Relaxed structures from a DFT study of the aqueous cleavage of the Sn-O bond of Sn(OH)3-OZn(OH)(H2O)2 (a cluster model of an oxide of In, Ga, Zn or Sn, such as IGZO or ITO) by HCl; 3 further explicit waters, its parts already together

They can include metastable forms and fragments. Learned potentials proposed many of the starting structures.

The reactants' complex (1 Cl, 15 H, 10 O, 1 Sn and 1 Zn atoms, singlet), relaxed in B3LYP-D4 in a continuum of water:
28
pbc="F F F"
O 1.422 2.984 0.759
Zn 1.246 1.232 -0.138
O 1.822 1.053 -2.051
O 2.341 -0.162 0.835
O -0.536 0.428 -0.283
Sn -0.792 -1.536 -1.029
O 0.791 -2.081 0.181
O -1.111 -3.503 -1.441
O -2.532 -0.992 -1.935
Cl -2.413 0.915 2.206
O 0.489 -1.067 -2.591
O -0.157 3.005 2.824
O -2.062 -1.839 0.863
H 1.219 3.755 0.204
H 1.345 0.201 -2.374
H 2.773 0.918 -2.188
H 1.798 -1.012 0.649
H 2.379 -0.054 1.798
H 1.205 -2.901 -0.13
H -1.887 -3.609 -2.013
H -2.619 -0.026 -1.937
H -1.127 0.653 0.472
H 0.818 3.039 1.573
H 0.002 -0.995 -3.427
H -0.856 2.323 2.675
H 0.302 2.727 3.633
H -1.638 -2.453 1.486
H -2.221 -1.003 1.38

The products' complex (1 Cl, 15 H, 10 O, 1 Sn and 1 Zn atoms, singlet), relaxed in B3LYP-D4 in a continuum of water:
28
pbc="F F F"
O 0.638 -0.511 -1.769
Zn 1.314 0.883 -0.436
O 0.115 2.432 -0.929
O 3.208 1.097 -0.436
O 0.625 0.408 1.383
Sn -2.976 -0.09 -0.292
O -1.98 -0.469 -2.009
O -2.345 1.846 -0.511
O -4.883 0.527 -0.262
Cl -3.669 -2.479 -0.137
O -1.944 -0.243 1.437
O 4.272 -0.98 0.777
O 2.153 -1.544 2.362
H 1.15 -0.329 1.807
H -0.874 2.211 -0.783
H 0.2 2.728 -1.849
H 3.901 -0.197 0.257
H 3.55 1.24 -1.331
H -2.231 -1.335 -2.373
H -2.698 2.424 0.182
H -5.489 -0.222 -0.14
H -0.339 0.141 1.407
H -0.365 -0.519 -1.863
H -2.061 -1.117 1.845
H 4.428 -1.675 0.119
H 2.976 -1.389 1.822
H 2.424 -1.418 3.284
H 0.9 -1.422 -1.561

An intermediate (1 Cl, 15 H, 10 O, 1 Sn and 1 Zn atoms, singlet), relaxed in B3LYP-D4 in a continuum of water:
28
pbc="F F F"
O -0.995 -0.684 -1.958
Zn 0.207 -1.59 -0.562
O 0.638 -3.591 -0.887
O -1.381 -2.261 0.661
O 0.723 -0.231 0.808
Sn 0.743 1.867 0.436
O -0.892 2.027 1.707
O -0.611 1.7 -1.14
O 2.275 1.336 -0.86
Cl 2.305 2.127 2.399
O 0.906 3.879 0.038
O -2.498 -0.103 1.724
O 1.959 -1.114 -1.634
H -0.917 0.306 -1.683
H 0.386 -4.203 -0.176
H 1.563 -3.793 -1.102
H -1.838 -1.471 1.076
H -2.069 -2.761 0.196
H -0.611 2.283 2.6
H -1.447 2.135 -0.915
H 2.393 2.019 -1.537
H 0.251 -0.391 1.639
H -1.93 -0.92 -1.856
H 1.514 4.292 0.669
H -1.885 0.691 1.749
H -2.793 -0.229 2.639
H 2.139 -0.135 -1.433
H 1.864 -1.185 -2.596

An intermediate (1 Cl, 15 H, 10 O, 1 Sn and 1 Zn atoms, singlet), relaxed in B3LYP-D4 in a continuum of water:
28
pbc="F F F"
O -1.611 -1.761 -1.454
Zn -1.363 0.222 -1.779
O -2.545 1.098 -0.388
O -1.409 1.015 -3.486
O 0.377 0.236 -0.636
Sn 0.308 -0.481 1.716
O 1.83 -1.735 1.15
O 1.645 1.053 1.977
O -1.06 -1.873 1.053
Cl 0.206 -1.166 4.062
O -1.214 0.9 1.805
O 2.226 -1.412 -1.46
O 1.435 2.588 -0.19
H 0.744 1.177 -0.601
H -2.782 2.021 -0.573
H -2.055 1.09 0.508
H 3.084 -1.002 -1.648
H -0.922 0.478 -4.127
H 1.575 -2.658 1.309
H 2.544 0.707 2.1
H -1.905 -1.762 1.518
H 1.092 -0.323 -1.082
H -2.505 -2.098 -1.624
H -0.89 1.751 2.14
H 2.245 -1.646 -0.49
H 0.778 3.287 -0.051
H 1.595 2.187 0.709
H -1.425 -1.894 -0.459
